Relaxed structures from a DFT study of the aqueous cleavage of the In-As bond of In(OH)2(H2O)-AsH2 (a cluster model of InAs) by H2SO4; 3 further explicit waters, its parts already together

They can include metastable forms and fragments. Learned potentials proposed many of the starting structures.

The reactants' complex (1 As, 14 H, 1 In, 10 O and 1 S atoms, singlet), relaxed in B3LYP-D4 in a continuum of water:
27
pbc="F F F"
O -0.38 1.111 -0.906
In 0.453 1.292 1.113
O -1.788 1.268 1.699
O 0.201 -0.729 2.021
As 1.483 3.342 2.283
O -2.988 -1.017 1.023
S -2.394 -1.741 -0.138
O -3.242 -2.86 -0.556
O -2.191 -0.777 -1.259
O -1.037 -2.252 0.289
O 1.266 -1.909 -1.111
O 2.308 0.171 0.266
O 1.298 0.252 -2.812
H 0.284 0.893 -1.62
H -2.271 0.427 1.441
H -0.278 -1.358 1.39
H 1.052 -1.151 2.224
H 0.29 4.21 1.887
H 2.255 3.704 1.016
H -1.097 0.412 -1.005
H 0.828 0.141 -3.653
H 1.717 -2.764 -1.177
H 0.39 -2.088 -0.681
H 2.009 -0.64 -0.228
H 2.79 0.711 -0.382
H -2.275 1.994 1.277
H 1.315 -0.642 -2.401

The products' complex (1 As, 14 H, 1 In, 10 O and 1 S atoms, singlet), relaxed in B3LYP-D4 in a continuum of water:
27
pbc="F F F"
O -1.889 -2.251 -1.252
In -0.907 -0.866 -0.142
O 0.402 -2.333 0.87
O -1.975 0.994 -0.866
As -0.706 0.188 -3.932
O 0.169 2.453 -0.25
S 1.344 1.558 -0.19
O 1.824 1.447 1.213
O 0.889 0.156 -0.621
O 2.413 1.965 -1.091
O -1.705 -0.362 1.818
O 2.319 -1.093 2.144
O -0.13 1.223 3.11
H -2.235 -1.818 -2.049
H -0.063 -2.919 1.489
H -2.011 0.931 -1.843
H 3.198 -1.402 1.875
H 0.514 1.083 -4.099
H 0.121 -1.075 -3.746
H 1.154 -1.896 1.389
H 2.247 -0.171 1.797
H -1.095 0.253 2.362
H -2.567 0.086 1.767
H -0.889 -0.023 -5.429
H -1.306 1.71 -0.682
H 0.268 0.798 3.885
H 0.615 1.364 2.475

An intermediate (1 As, 14 H, 1 In, 10 O and 1 S atoms, singlet), relaxed in B3LYP-D4 in a continuum of water:
27
pbc="F F F"
O 2.459 -0.904 1.042
In 0.681 0.583 1.408
O -1.155 1.884 0.842
O -0.522 -1.18 0.925
As 1.268 1.525 3.737
O 2.831 -0.227 -1.507
S 1.788 0.785 -1.791
O 1.366 1.418 -0.471
O 2.272 1.849 -2.664
O 0.591 0.11 -2.372
O 0.204 -2.383 -1.323
O -1.841 1.045 -1.619
O -3.031 -0.684 0.156
H 2.709 -0.805 0.083
H -1.465 1.668 -0.079
H -0.183 -1.693 0.131
H -1.482 -0.993 0.714
H 1.385 0.117 4.316
H -0.21 1.631 4.108
H 0.388 -1.542 -1.808
H -1.915 1.719 1.423
H 1.049 -2.857 -1.307
H 2.199 -1.833 1.159
H -0.971 0.727 -1.973
H -2.211 1.638 -2.29
H -3.435 -1.476 -0.23
H -2.77 -0.122 -0.609

An intermediate (1 As, 14 H, 1 In, 10 O and 1 S atoms, singlet), relaxed in B3LYP-D4 in a continuum of water:
27
pbc="F F F"
O -2.013 -1.695 -0.995
In -0.321 -0.503 -0.81
O 1.152 -2.175 -0.414
O -1.431 1.5 -0.69
As 0.195 -0.302 -3.448
O 0.637 2.81 0.468
S 1.708 1.793 0.586
O 1.595 1.088 1.9
O 1.483 0.748 -0.497
O 3.038 2.368 0.407
O -0.586 -0.48 1.468
O 2.686 -1.454 1.634
O -2.974 0.899 1.525
H -2.334 -1.933 -0.112
H 0.704 -3.012 -0.21
H -0.767 2.132 -0.306
H 2.36 -0.544 1.828
H 0.205 1.09 -4.01
H 1.527 -0.819 -3.908
H 1.733 -1.966 0.379
H 2.529 -1.96 2.446
H 0.136 0.08 1.847
H -1.434 -0.018 1.668
H -0.743 -1.001 -4.389
H -2.118 1.405 0.012
H -3.786 0.376 1.428
H -3.181 1.573 2.192

An intermediate (1 As, 14 H, 1 In, 10 O and 1 S atoms, singlet), relaxed in B3LYP-D4 in a continuum of water:
27
pbc="F F F"
O 0.122 0.974 -1.885
In 0.772 0.033 0.056
O 1.344 -0.878 2.063
O 1.902 1.724 0.51
As 2.063 -1.912 -1.214
O -1.181 -1.141 0.108
S -2.035 -0.144 0.875
O -3.177 0.285 0.058
O -2.478 -0.724 2.149
O -1.069 0.995 1.102
O -2.424 0.511 -2.58
O -0.531 -2.331 3.243
O 0.955 3.468 -1.267
H -0.821 0.835 -2.18
H 0.669 -1.47 2.515
H 2.846 1.533 0.397
H -2.819 0.459 -1.678
H 2.068 -3.243 -0.524
H 3.519 -1.674 -1.479
H 1.532 -2.245 -2.576
H 1.562 -0.184 2.707
H -2.854 1.269 -3.005
H 0.272 1.953 -1.804
H -0.603 -3.225 2.873
H -1.317 -1.843 2.899
H 0.307 4.042 -0.83
H 1.376 2.935 -0.532

A reactant or product on its own (5 H, 1 In, 7 O and 1 S atoms, singlet), relaxed in B3LYP-D4 in a continuum of water:
14
pbc="F F F"
O 1.827 -1.274 -0.876
S 1.714 0.178 -1.141
O 0.639 0.446 -2.122
O 2.98 0.785 -1.511
O 1.27 0.838 0.198
In -0.541 0.305 1.103
O -1.387 0.781 2.845
O -1.635 0.459 -0.773
O -0.051 -1.801 0.915
H -0.782 -2.376 0.628
H -1.589 1.732 2.855
H -2.189 1.256 -0.856
H -0.92 0.516 -1.475
H 0.662 -1.846 0.21
